Relaxed structures: amorphous La44Si36Ta13Al7 oxide

A learned potential made each cell by melting and quenching, and set its density. DFT then relaxed only the atoms.

A cell of the glass (Al2La12O51Si10Ta4), relaxed in r2SCAN:
79
Lattice="10.4862 0 0 0 10.4862 0 0 0 10.4862" pbc="T T T"
Si 5.813 4.831 0.277
La 4.68 0.469 0.672
Ta 8.548 3 0.833
O 1.915 3.336 0.887
O 3.092 5.766 0.965
O 3.214 8.645 1.104
O 2.125 0.528 1.215
La 0.736 5.342 1.168
O 9.859 1.688 1.373
O 7.09 1.838 1.437
Al 3.563 3.975 1.376
Ta 1.503 9.264 1.411
La 8.201 10.223 1.578
O 6.088 9.284 1.721
O 5.436 4.751 1.881
O 4.207 2.335 1.994
La 4.859 7.247 2.179
O 8.892 4.197 2.277
O 1.025 7.561 2.462
O 0.384 10.055 2.867
La 1.385 2.021 3.052
O 2.679 4.213 3.159
La 5.804 2.828 3.657
O 8.646 9.042 3.664
O 10.259 5.789 3.935
Al 8.965 4.55 4.007
Si 0.834 7.006 4.017
Si 10.077 9.548 4.219
O 4.826 10.4 4.157
O 7.555 1.239 4.322
O 5.611 7.17 4.38
O 2.308 6.474 4.495
O 2.373 0.826 4.614
O 7.329 4.773 4.596
Si 2.865 4.917 4.604
O 9.573 3 4.687
O 0.403 8.309 4.892
La 6.648 9.236 4.959
O 9.914 0.386 5.138
O 4.405 4.826 5.071
Si 3.837 0.616 5.225
Si 8.833 1.641 5.236
O 4.528 2.057 5.6
O 1.835 4.139 5.606
Ta 6.073 5.893 5.846
O 7.428 7.071 6.344
O 3.854 10.216 6.631
O 8.387 1.815 6.794
O 6.448 4.319 7.102
O 7.273 9.749 7.148
Si 1.358 4.346 7.157
O 0.259 5.606 7.234
O 5.048 6.585 7.352
O 0.508 3.1 7.687
La 4.657 3 7.78
O 10.19 8.148 7.938
O 2.691 4.622 8.024
La 8.597 3.985 8.05
Si 3.482 10.051 8.207
O 2.013 9.276 8.324
O 10.144 0.236 8.39
Ta 7.839 0.601 8.388
Si 10.297 6.618 8.465
La 6.89 7.804 8.544
O 6.191 1.384 8.735
Si 0.426 9.372 8.683
O 3.302 1.017 8.948
O 8.799 6.245 8.905
O 4.519 9.083 8.99
La 3.425 6.614 9.211
O 8.667 2.049 9.5
O 0.967 6.541 9.596
La 0.863 2.001 9.743
O 7.835 9.746 9.763
O 4.563 3.996 10.115
O 9.949 3.987 10.269
O 7.228 4.209 10.319
O 5.71 6.426 10.364
O 0.385 9.198 10.375

A cell of the glass (Al2La12O51Si10Ta4), relaxed in r2SCAN:
79
Lattice="10.4862 0 0 0 10.4862 0 0 0 10.4862" pbc="T T T"
Si 0.298 7.618 0.012
O 2.083 2.399 0.329
Si 0.511 2.803 0.269
O 2.945 5.664 0.608
O 10.176 1.441 0.694
O 9.355 7.326 0.687
La 5.34 5.632 0.756
La 1.819 10.341 0.938
O 4.701 1.955 1.037
O 1.548 7.795 1.104
O 6.312 7.83 1.079
Ta 5.824 9.612 1.19
O 10.474 3.987 1.297
O 7.582 5.048 1.499
O 7.559 10.38 1.587
Si 2.467 6.595 1.836
O 3.991 9.767 1.783
Si 4.612 2.55 2.56
O 4.905 4.132 2.639
O 3.833 7.094 2.584
La 8.148 7.996 2.771
Al 0.272 4.74 2.88
O 1.622 5.799 2.938
La 8.831 1.413 3.011
O 10.006 9.472 3.026
Si 7.865 4.909 3.109
O 3.074 2.389 3.194
O 5.884 9.087 3.292
O 9.34 5.66 3.387
O 5.613 1.668 3.485
O 2.088 9.04 3.456
O 0.981 0.88 3.559
O 7.981 3.4 3.595
Ta 4.076 8.908 3.815
O 0.584 3.352 3.898
O 6.901 5.941 3.956
Si 0.764 9.758 4.009
Si 1.726 2.239 4.055
La 4.527 5.514 4.667
O 8.071 8.86 5.03
O 3.961 10.406 4.993
Al 5.228 1.109 5.092
O 4.237 7.688 5.201
O 8.795 1.012 5.338
O 0.57 9.648 5.588
O 2.004 2.146 5.661
O 4.62 2.56 5.996
Si 7.974 10.207 5.959
O 6.418 0.3 6.101
O 2.937 4.573 6.318
La 8.301 6.773 6.339
Si 3.124 2.985 6.526
O 5.751 5.457 6.788
La 10.004 2.536 7.154
O 10.158 7.598 7.328
O 8.708 4.598 7.354
O 8.541 9.796 7.415
Ta 0.555 9.266 7.491
O 6.478 7.823 7.587
O 2.332 8.898 7.674
La 6.455 3.353 7.829
La 4.625 9.516 7.901
O 0.21 0.58 8.116
O 2.741 2.697 8.078
Si 5.784 6.463 8.089
O 5.157 1.485 8.509
O 8.198 2.15 8.664
La 2.543 5.27 8.79
O 4.368 6.819 8.783
O 6.731 5.633 9.167
O 0.214 3.489 9.309
La 8.547 0.123 9.587
O 4.551 3.922 9.55
O 0.611 6.331 9.582
O 3.239 0.215 9.708
Ta 3.858 2.056 9.708
O 0.282 9.06 9.738
O 6.044 9.88 9.846
La 9.01 5.164 9.91

A cell of the glass (Al2La13O52Si11Ta3), relaxed in r2SCAN:
81
Lattice="10.6001 0 0 0 10.6001 0 0 0 10.6001" pbc="T T T"
O 8.097 10.339 0.039
Si 9.532 0.587 0.132
Si 2.733 2.824 0.349
Ta 10.146 7.997 0.479
La 5.613 5.029 0.606
La 9.862 4.171 0.833
O 3.386 9.237 0.786
O 1.845 1.589 0.851
O 10.462 10.013 0.945
Si 4.755 8.409 0.955
O 0.432 6.464 1.109
O 9.393 1.793 1.218
O 7.743 5.663 1.327
O 4.352 6.857 1.378
O 3.629 3.561 1.513
O 5.83 1.408 2.002
O 8.824 8.001 2.148
O 5.58 9.058 2.217
La 2.408 5.649 2.407
La 7.539 10.399 2.544
Si 8.107 6.61 2.585
La 1.074 0.66 2.87
O 5.846 4.119 2.941
O 0.593 4.246 3.081
Ta 4.914 2.441 3.186
O 9.008 5.517 3.44
O 1.632 8.994 3.486
O 3.322 1.32 3.608
O 6.912 6.914 3.672
O 9.495 0.196 3.806
La 3.992 8.859 3.994
O 3.525 6.457 4.246
Si 10.388 5.076 4.256
O 3.491 3.878 4.58
O 0.595 6.461 4.572
O 5.957 2.012 4.711
O 7.264 9.361 4.723
Al 0.976 8.17 4.895
La 7.195 4.353 5.033
Si 6.945 7.803 5.097
Si 3.834 5.279 5.342
Si 9.942 0.077 5.365
O 0.666 1.069 5.397
O 9.818 4.193 5.473
O 5.457 7.951 5.729
O 10.279 9.092 5.732
O 5.342 5.266 5.947
O 4.104 10.289 5.948
La 2.947 1.914 6.013
O 2.321 8.405 6.009
O 7.887 6.916 6.077
O 8.864 0.709 6.4
La 6.474 0.275 6.563
O 2.934 5.501 6.706
Si 3.057 9.488 6.966
O 7.593 3.329 7.217
O 2.144 0.1 7.544
O 4.866 2.062 7.458
La 10.004 2.56 7.451
O 1.709 3.225 7.666
La 9.409 7.671 7.787
La 5.229 6.944 7.905
O 7.334 9.046 8.033
O 3.736 8.772 8.229
Ta 2.144 4.926 8.403
O 0.572 5.842 8.374
Si 7.372 3.93 8.704
O 6.798 5.418 8.906
Si 5.155 1.91 9.023
O 5.83 0.447 9.162
O 10.223 0.968 9.341
O 3.761 5.49 9.297
O 8.829 3.734 9.416
O 0.515 8.487 9.527
O 6.232 3.039 9.569
Al 6.822 9.638 9.594
La 2.053 10.258 9.819
O 3.765 2.124 9.863
O 8.819 7.396 10.013
O 1.723 3.971 10.334
O 5.791 8.365 10.283

A cell of the glass (Al2La12O51Si10Ta4), relaxed in r2SCAN:
79
Lattice="10.4862 0 0 0 10.4862 0 0 0 10.4862" pbc="T T T"
Ta 9.713 1.378 0.231
O 1.076 1.52 0.247
Ta 4.605 3.162 0.272
Ta 7.694 3.705 0.294
O 7.646 1.783 0.55
O 9.231 10.003 0.625
O 6.61 8.258 0.747
O 9.736 7.387 0.839
O 3.975 8.303 1.139
O 6.006 4.298 1.224
O 3.388 3.707 1.591
Si 9.819 8.861 1.614
O 5.264 1.83 1.916
O 3.037 0.477 2.098
O 9.712 1.73 2.086
O 8.445 4.2 2.094
La 7.498 6.735 2.144
O 0.824 9.188 2.062
O 2.623 6.518 2.219
O 0.873 4.644 2.373
La 1.464 2.418 2.55
Si 3.852 7.555 2.628
La 7.493 0.552 2.733
O 8.73 8.696 2.811
Si 4.327 0.959 2.938
O 5.191 6.698 2.941
Si 1.569 5.742 3.283
La 4.917 4.103 3.586
Si 8.184 3.826 3.668
O 5.326 10.373 3.666
O 6.975 2.792 3.807
O 3.345 8.425 3.872
O 0.649 6.81 4.02
O 3.716 2.027 4.06
O 7.571 5.268 4.218
O 2.641 5.096 4.373
O 9.5 3.328 4.518
La 1.004 8.966 4.458
O 8.81 0.687 4.579
O 0.917 1.379 4.738
Si 9.853 1.781 5.05
Al 7.448 6.148 5.749
O 8.556 7.504 5.659
La 4.928 8.979 5.716
Al 2.733 5.01 6.146
O 5.869 6.799 6.11
O 4.25 4.083 6.258
La 3 1.899 6.449
O 2.629 8.914 6.474
O 10.162 9.943 6.644
O 9.797 2.012 6.71
O 1.52 3.907 6.718
O 4.869 0.575 6.904
O 0.429 7.52 7.005
O 7.838 5.069 7.057
Ta 8.984 8.498 7.146
O 2.843 6.383 7.26
O 7.366 9.407 7.295
Si 1.968 7.793 7.47
Si 10.391 0.751 7.622
La 9.98 4.35 7.617
O 1.443 0.915 8.002
La 5.487 5.281 7.959
La 6.296 0.638 8.645
O 9.346 0.619 8.836
O 8.87 7.608 8.819
O 2.09 8.141 9.071
O 6.344 3.363 9.394
O 3.764 4.301 9.484
O 0.219 5.751 9.463
O 4.939 9.452 9.527
O 4.867 6.784 9.714
O 4.239 1.563 9.82
O 9.364 3.193 9.832
Si 9.422 6.592 9.943
O 8.15 5.611 10.293
La 2.496 6.067 10.292
La 2.686 10.268 10.303
Si 5.214 8.17 10.468

A cell of the glass (Al2La13O50Si10Ta3), relaxed in r2SCAN:
78
Lattice="10.4778 0 0 0 10.4778 0 0 0 10.4778" pbc="T T T"
La 0.106 4.264 0.008
Si 10.164 8.211 0.526
O 10.449 2.042 0.788
O 0.898 9.089 1.036
Si 7.663 5.17 1.221
O 3.628 6.775 1.222
La 1.854 0.578 1.256
O 3.497 4.12 1.525
O 6.895 3.801 1.612
O 6.745 6.359 1.766
O 4.057 10.286 1.94
La 8.296 1.908 2.011
O 9.139 4.993 2.034
O 1.28 5.581 2.019
O 9.548 7.694 2.031
O 5.95 1.477 2.074
Si 2.911 5.596 2.055
O 8.295 10.05 2.138
Al 10.252 6.136 2.756
Si 4.965 0.622 3.043
La 5.372 7.745 3.068
Si 8.809 8.878 3.068
La 5.403 3.825 3.378
O 3.445 5.559 3.583
O 7.733 8.032 3.9
O 4.281 1.776 4.017
O 5.674 10.034 4.043
O 9.952 9.402 4.099
O 1.93 0.159 4.289
O 7.563 2.951 4.318
O 3.317 8.189 4.343
O 10.405 6.344 4.451
O 5.931 6.077 4.788
O 9.764 1.668 4.952
Si 2.739 9.472 5.082
La 2.111 6.272 5.44
Ta 0.132 0.032 5.534
Si 8.57 2.67 5.532
La 8.267 6.587 5.683
O 4.744 4.006 5.82
O 9.337 4.052 6.054
O 1.5 8.858 6.058
La 3.331 2.18 6.247
O 1.546 3.751 6.155
Si 5.318 5.485 6.198
O 3.681 10.096 6.299
La 6.28 0.069 6.41
O 7.879 1.995 6.833
O 9.418 10.025 6.837
O 1.376 0.782 6.906
O 4.102 6.322 6.897
O 6.889 8.307 6.856
Si 0.223 4.037 7.031
O 6.645 5.38 7.137
O 0.484 5.572 7.517
O 5.163 1.622 7.875
O 9.085 7.317 7.858
Ta 2.259 9.666 8
O 10.289 3.139 8.316
O 1.733 7.847 8.365
Al 0.194 6.985 8.481
La 6.854 3.585 8.637
Ta 7.571 8.325 8.625
O 7.143 10.154 8.673
La 9.456 0.887 8.937
O 3.847 9.455 8.951
O 1.302 0.033 9.329
La 3.999 6.785 9.337
O 6.215 7.561 9.568
O 4.87 4.34 9.669
O 2.33 4.61 9.752
O 9.093 8.931 10.005
La 5.392 0.674 10.106
O 7.636 1.848 10.099
O 8.165 5.009 10.146
O 0.078 6.819 10.232
O 3.422 2.107 10.375
Si 3.542 3.721 10.368

A cell of the glass (Al2La12O51Si10Ta4), relaxed in r2SCAN:
79
Lattice="10.4862 0 0 0 10.4862 0 0 0 10.4862" pbc="T T T"
Si 0.648 0.822 0.058
O 6.629 3.907 0.392
O 8.973 6.039 0.42
Si 5.589 8.198 0.489
La 4.102 0.72 0.663
O 6.455 1.267 0.722
O 9.931 1.533 0.927
O 3.531 3.575 0.945
O 4.83 6.867 0.87
La 0.629 7.604 0.885
O 1.201 10.056 0.938
O 0.81 4.195 1.112
La 8.974 3.774 1.335
O 8.678 9.593 1.718
O 5.926 9.092 1.812
La 5.171 4.935 2.012
Al 7.352 9.279 2.817
O 4.377 1.031 2.938
O 2.209 6.526 2.858
La 10.277 0.228 3.133
O 1.798 1.746 3.146
O 0.22 8.295 3.069
O 7.262 4.1 3.301
O 9.834 3.257 3.576
La 1.683 4.14 3.558
O 2.444 9.767 3.639
Si 2.979 0.822 3.709
O 7.396 0.099 4.049
O 4.092 4.301 3.986
O 9.497 5.88 4.075
Ta 2.178 7.879 4.148
O 7.802 8.099 4.066
Al 9.638 7.653 4.477
Ta 8.601 4.29 4.67
La 5.937 1.869 4.796
O 3.71 7.482 5.127
O 9.605 9.571 5.142
O 3.316 1.238 5.255
O 0.854 7.512 5.377
O 7.998 2.657 5.632
Ta 7.65 9.402 5.751
O 7.218 5.384 5.906
O 2.03 4.508 6.029
La 4.341 5.295 6.067
O 5.975 10.334 6.152
O 8.897 7.515 6.304
O 0.888 1.302 6.441
O 9.917 4.377 6.399
Si 2.388 0.807 6.553
O 5.074 3.065 6.734
O 6.506 7.831 6.697
O 2.406 9.681 6.657
Si 7.636 6.629 6.829
Si 0.85 4.713 7.141
La 9.442 2.16 7.439
La 0.18 8.921 7.416
O 8.404 10.139 7.361
La 4.481 8.95 7.46
O 3.358 1.282 7.8
O 1.043 6.238 7.757
O 3.694 6.749 7.94
Si 4.26 2.643 8.041
O 7.877 6.197 8.389
O 0.777 3.758 8.502
O 3.409 3.856 8.632
Si 2.288 6.754 8.729
O 10.414 0.378 9.151
O 1.846 8.229 9.189
O 5.238 2.123 9.251
O 7.95 2.241 9.319
O 9.441 8.135 9.483
Si 8.334 6.967 9.758
O 4.87 9.26 9.934
Si 6.581 2.49 10.138
O 2.186 5.825 10.065
La 8.189 10.285 10.099
Ta 2.103 3.851 10.243
O 7.038 7.877 10.227
O 1.915 1.83 10.272
